Relaxed crystal structures

K2H(CN) (R3m), relaxed in r2SCAN+rVV10:
{"group": "R3m", "cell": {"a": 4.114, "c": 22.903}, "sites": [["H", "3a", 0, 0, 0], ["K", "3a", 0, 0, 0.2664], ["K", "3a", 0, 0, 0.7382], ["N", "3a", 0, 0, 0.4696], ["C", "3a", 0, 0, 0.5206]]}

K3H(CO3) (R-3c), relaxed in r2SCAN+rVV10:
{"group": "R-3c", "cell": {"a": 7.501, "c": 15.842}, "sites": [["H", "6b", 0, 0, 0], ["C", "6a", 0, 0, 0.25], ["O", "18e", 0.1728, 0, 0.25], ["K", "18e", 0.5778, 0, 0.25]]}

KNa7(C2O4)4 (P1), relaxed in r2SCAN+rVV10:
{"group": "P1", "cell": {"a": 3.429, "b": 10.608, "c": 10.388, "alpha": 88.74, "beta": 92.84, "gamma": 91.56}, "sites": [["K", "1a", 0.2484, 0.0374, 0.3434], ["Na", "1a", 0.321, 0.5386, 0.3553], ["Na", "1a", 0.7092, 0.4801, 0.649], ["Na", "1a", 0.6514, 0.9716, 0.6466], ["Na", "1a", 0.6813, 0.2787, 0.1408], ["Na", "1a", 0.7488, 0.7697, 0.133], ["Na", "1a", 0.2697, 0.2233, 0.858], ["Na", "1a", 0.3094, 0.7208, 0.8527], ["C", "1a", 0.1263, 0.0145, 0.053], ["C", "1a", 0.8763, 0.9772, 0.9281], ["O", "1a", 0.2554, 0.9252, 0.1225], ["O", "1a", 0.7658, 0.065, 0.8526], ["O", "1a", 0.179, 0.1302, 0.0757], ["O", "1a", 0.8046, 0.862, 0.9135], ["C", "1a", 0.1249, 0.5179, 0.065], ["C", "1a", 0.886, 0.4777, 0.9382], ["O", "1a", 0.1773, 0.4353, 0.1521], ["O", "1a", 0.8285, 0.5615, 0.8529], ["O", "1a", 0.2468, 0.6305, 0.0697], ["O", "1a", 0.769, 0.3646, 0.932], ["C", "1a", 0.0796, 0.2405, 0.5716], ["C", "1a", 0.8651, 0.2949, 0.4447], ["O", "1a", 0.1821, 0.3195, 0.6561], ["O", "1a", 0.775, 0.2199, 0.3559], ["O", "1a", 0.1342, 0.124, 0.5792], ["O", "1a", 0.799, 0.4104, 0.4421], ["C", "1a", 0.1113, 0.7327, 0.5671], ["C", "1a", 0.8805, 0.7704, 0.4388], ["O", "1a", 0.1359, 0.8139, 0.6537], ["O", "1a", 0.8695, 0.695, 0.3468], ["O", "1a", 0.2554, 0.6251, 0.5747], ["O", "1a", 0.7217, 0.8754, 0.437]]}

KNa5(C2O4)3 (P-1), relaxed in r2SCAN+rVV10:
{"group": "P-1", "cell": {"a": 3.427, "b": 16.037, "c": 10.42, "alpha": 88.56, "beta": 92.53, "gamma": 92.45}, "sites": [["K", "2i", 0.3414, 0.0258, 0.3476], ["Na", "2i", 0.2998, 0.3585, 0.3553], ["Na", "2i", 0.3154, 0.6788, 0.3493], ["Na", "2i", 0.6816, 0.1881, 0.1443], ["Na", "2i", 0.7083, 0.518, 0.142], ["Na", "2i", 0.7474, 0.8458, 0.1345], ["C", "2i", 0.1271, 0.0104, 0.0624], ["O", "2i", 0.2595, 0.9496, 0.1263], ["O", "2i", 0.1796, 0.0862, 0.0899], ["C", "2i", 0.1078, 0.3494, 0.0667], ["C", "2i", 0.8692, 0.3211, 0.9412], ["O", "2i", 0.1777, 0.2942, 0.1513], ["O", "2i", 0.8017, 0.376, 0.8561], ["O", "2i", 0.2112, 0.4253, 0.0728], ["O", "2i", 0.7621, 0.2453, 0.9357], ["C", "2i", 0.112, 0.4861, 0.5642], ["O", "2i", 0.1506, 0.5382, 0.6525], ["O", "2i", 0.2368, 0.4137, 0.5692], ["C", "2i", 0.0864, 0.1661, 0.5731], ["C", "2i", 0.8842, 0.1984, 0.444], ["O", "2i", 0.1406, 0.2171, 0.6624], ["O", "2i", 0.8654, 0.1498, 0.3515], ["O", "2i", 0.1809, 0.0914, 0.5779], ["O", "2i", 0.756, 0.2705, 0.4429]]}

Rb2C2O4 (Pbam), relaxed in r2SCAN:
{"group": "Pbam", "cell": {"a": 11.306, "b": 6.305, "c": 3.602}, "sites": [["Rb", "4h", 0.1514, 0.4044, 0.5], ["C", "4g", 0.0589, 0.9317, 0], ["O", "4g", 0.1549, 0.0324, 0], ["O", "4g", 0.9525, 0.2663, 0]]}

Cs2C2O4 (Pbam), relaxed in r2SCAN+rVV10:
{"group": "Pbam", "cell": {"a": 11.731, "b": 6.491, "c": 3.803}, "sites": [["Cs", "4h", 0.1534, 0.406, 0.5], ["C", "4g", 0.0567, 0.9336, 0], ["O", "4g", 0.1493, 0.0314, 0], ["O", "4g", 0.954, 0.2589, 0]]}

Na3Li(C2O4)2 (P1), relaxed in r2SCAN:
{"group": "P1", "cell": {"a": 3.418, "b": 5.18, "c": 10.128, "alpha": 92, "beta": 92.26, "gamma": 87.65}, "sites": [["Li", "1a", 0.26, 0.057, 0.35], ["Na", "1a", 0.8231, 0.9572, 0.6296], ["Na", "1a", 0.794, 0.6133, 0.1418], ["Na", "1a", 0.4257, 0.4748, 0.8476], ["C", "1a", 0.2237, 0.0931, 0.0611], ["C", "1a", 1.0057, 0.9957, 0.9297], ["O", "1a", 0.2557, 0.9401, 0.1553], ["O", "1a", 0.9691, 0.151, 0.837], ["O", "1a", 0.3502, 0.316, 0.0608], ["O", "1a", 0.8833, 0.7703, 0.926], ["C", "1a", 0.2418, 0.4636, 0.5433], ["C", "1a", 1.0089, 0.5539, 0.4157], ["O", "1a", 0.3123, 0.6281, 0.6341], ["O", "1a", 0.9513, 0.3818, 0.3284], ["O", "1a", 0.3411, 0.2276, 0.5434], ["O", "1a", 0.8954, 0.788, 0.4092]]}

RbNa7(C2O4)4 (P1), relaxed in r2SCAN+rVV10:
{"group": "P1", "cell": {"a": 3.426, "b": 10.641, "c": 10.554, "alpha": 88.71, "beta": 95.27, "gamma": 91.76}, "sites": [["Rb", "1a", 0.1591, 0.0338, 0.335], ["Na", "1a", 0.3072, 0.5439, 0.3569], ["Na", "1a", 0.7068, 0.4805, 0.6491], ["Na", "1a", 0.622, 0.9684, 0.6482], ["Na", "1a", 0.6881, 0.2833, 0.1409], ["Na", "1a", 0.7991, 0.7693, 0.1282], ["Na", "1a", 0.2691, 0.2223, 0.8555], ["Na", "1a", 0.3269, 0.7184, 0.8516], ["C", "1a", 0.17, 0.0156, 0.0461], ["C", "1a", 0.8996, 0.9751, 0.9248], ["O", "1a", 0.3284, 0.9288, 0.1132], ["O", "1a", 0.7658, 0.0612, 0.851], ["O", "1a", 0.2046, 0.1313, 0.0696], ["O", "1a", 0.8347, 0.8595, 0.9117], ["C", "1a", 0.1433, 0.5189, 0.0648], ["C", "1a", 0.8981, 0.4769, 0.9382], ["O", "1a", 0.1846, 0.4393, 0.1542], ["O", "1a", 0.8437, 0.5588, 0.8516], ["O", "1a", 0.2796, 0.63, 0.0672], ["O", "1a", 0.773, 0.3646, 0.9338], ["C", "1a", 0.0448, 0.2417, 0.5711], ["C", "1a", 0.829, 0.3022, 0.446], ["O", "1a", 0.1794, 0.318, 0.6549], ["O", "1a", 0.7026, 0.2308, 0.3577], ["O", "1a", 0.0696, 0.1244, 0.5783], ["O", "1a", 0.7993, 0.4192, 0.4444], ["C", "1a", 0.0933, 0.7315, 0.5702], ["C", "1a", 0.8494, 0.7695, 0.4434], ["O", "1a", 0.1126, 0.8105, 0.6575], ["O", "1a", 0.862, 0.7025, 0.3469], ["O", "1a", 0.2516, 0.6264, 0.5762], ["O", "1a", 0.6579, 0.8674, 0.4469]]}

KNa7(C2O4)4 (P1), relaxed in r2SCAN+rVV10:
{"group": "P1", "cell": {"a": 6.92, "b": 5.295, "c": 10.364, "alpha": 88.88, "beta": 92.14, "gamma": 91.59}, "sites": [["K", "1a", 0.1558, 0.0714, 0.3403], ["Na", "1a", 0.6522, 0.0651, 0.3577], ["Na", "1a", 0.3478, 0.9456, 0.6448], ["Na", "1a", 0.8424, 0.9484, 0.6484], ["Na", "1a", 0.3634, 0.5386, 0.1366], ["Na", "1a", 0.8508, 0.5407, 0.1364], ["Na", "1a", 0.1489, 0.4434, 0.8546], ["Na", "1a", 0.6458, 0.4338, 0.8549], ["C", "1a", 0.0623, 0.0165, 0.0535], ["C", "1a", 0.938, 0.9527, 0.9282], ["O", "1a", 0.1064, 0.8323, 0.1256], ["O", "1a", 0.9029, 0.1307, 0.8496], ["O", "1a", 0.1087, 0.2448, 0.0732], ["O", "1a", 0.8834, 0.7263, 0.9161], ["C", "1a", 0.5628, 0.0311, 0.062], ["C", "1a", 0.4455, 0.9447, 0.9358], ["O", "1a", 0.6007, 0.866, 0.1472], ["O", "1a", 0.4033, 0.1137, 0.8535], ["O", "1a", 0.6098, 0.2614, 0.0686], ["O", "1a", 0.4015, 0.7142, 0.9274], ["C", "1a", 0.05, 0.4761, 0.5688], ["C", "1a", 0.93, 0.5625, 0.4432], ["O", "1a", 0.0837, 0.6422, 0.6525], ["O", "1a", 0.901, 0.4074, 0.354], ["O", "1a", 0.1037, 0.2519, 0.5768], ["O", "1a", 0.8724, 0.7849, 0.4415], ["C", "1a", 0.5583, 0.458, 0.5688], ["C", "1a", 0.4612, 0.5526, 0.4384], ["O", "1a", 0.5808, 0.6176, 0.6564], ["O", "1a", 0.4457, 0.4012, 0.3466], ["O", "1a", 0.6074, 0.2312, 0.5758], ["O", "1a", 0.4051, 0.7754, 0.4356]]}

CsRbC2O4 (Pmc21), relaxed in r2SCAN+rVV10:
{"group": "Pmc2_1", "cell": {"a": 3.689, "b": 6.395, "c": 11.427}, "sites": [["Cs", "2b", 0.5, 0.1435, 0.152], ["Rb", "2b", 0.5, 0.3369, 0.846], ["C", "2a", 0, 0.6627, 0.0528], ["C", "2a", 0, 0.7966, 0.936], ["O", "2a", 0, 0.759, 0.1487], ["O", "2a", 0, 0.6927, 0.8425], ["O", "2a", 0, -0.0074, 0.9439], ["O", "2a", 0, 0.4679, 0.0396]]}

CsRbC2O4 (P21/c), relaxed in r2SCAN+rVV10:
{"group": "P2_1/c", "cell": {"a": 6.335, "b": 10.587, "c": 8.336, "beta": 96.39}, "sites": [["Rb", "4e", 0.2154, 0.2054, 0.0184], ["Cs", "4e", 0.2751, 0.5945, 0.1539], ["C", "4e", 0.1816, 0.5529, 0.766], ["C", "4e", 0.3419, 0.6062, 0.6603], ["O", "4e", 0.0346, 0.6267, 0.7953], ["O", "4e", 0.2118, 0.0578, 0.3204], ["O", "4e", 0.2917, 0.6072, 0.5102], ["O", "4e", 0.49, 0.1505, 0.7649]]}

CsRbC2O4 (P21/c), relaxed in r2SCAN+rVV10:
{"group": "P2_1/c", "cell": {"a": 6.416, "b": 10.725, "c": 8.325, "beta": 98.51}, "sites": [["Cs", "4e", 0.2114, 0.2005, 0.0194], ["Rb", "4e", 0.2743, 0.5807, 0.1666], ["C", "4e", 0.1955, 0.5537, 0.7804], ["C", "4e", 0.3287, 0.6104, 0.6609], ["O", "4e", 0.042, 0.6174, 0.8126], ["O", "4e", 0.2533, 0.0503, 0.3428], ["O", "4e", 0.265, 0.6023, 0.511], ["O", "4e", 0.5052, 0.1635, 0.7726]]}

CsRbC2O4 (Pnma), relaxed in r2SCAN+rVV10:
{"group": "Pbnm", "cell": {"a": 11.413, "b": 6.388, "c": 7.379}, "sites": [["Cs", "4c", 0.1562, 0.4017, 0.25], ["Rb", "4c", 0.1495, 0.407, 0.75], ["C", "8d", 0.0584, 0.9333, 0.994], ["O", "8d", 0.1527, 0.0336, 0.9795], ["O", "8d", 0.9517, 0.2624, -0.0006]]}
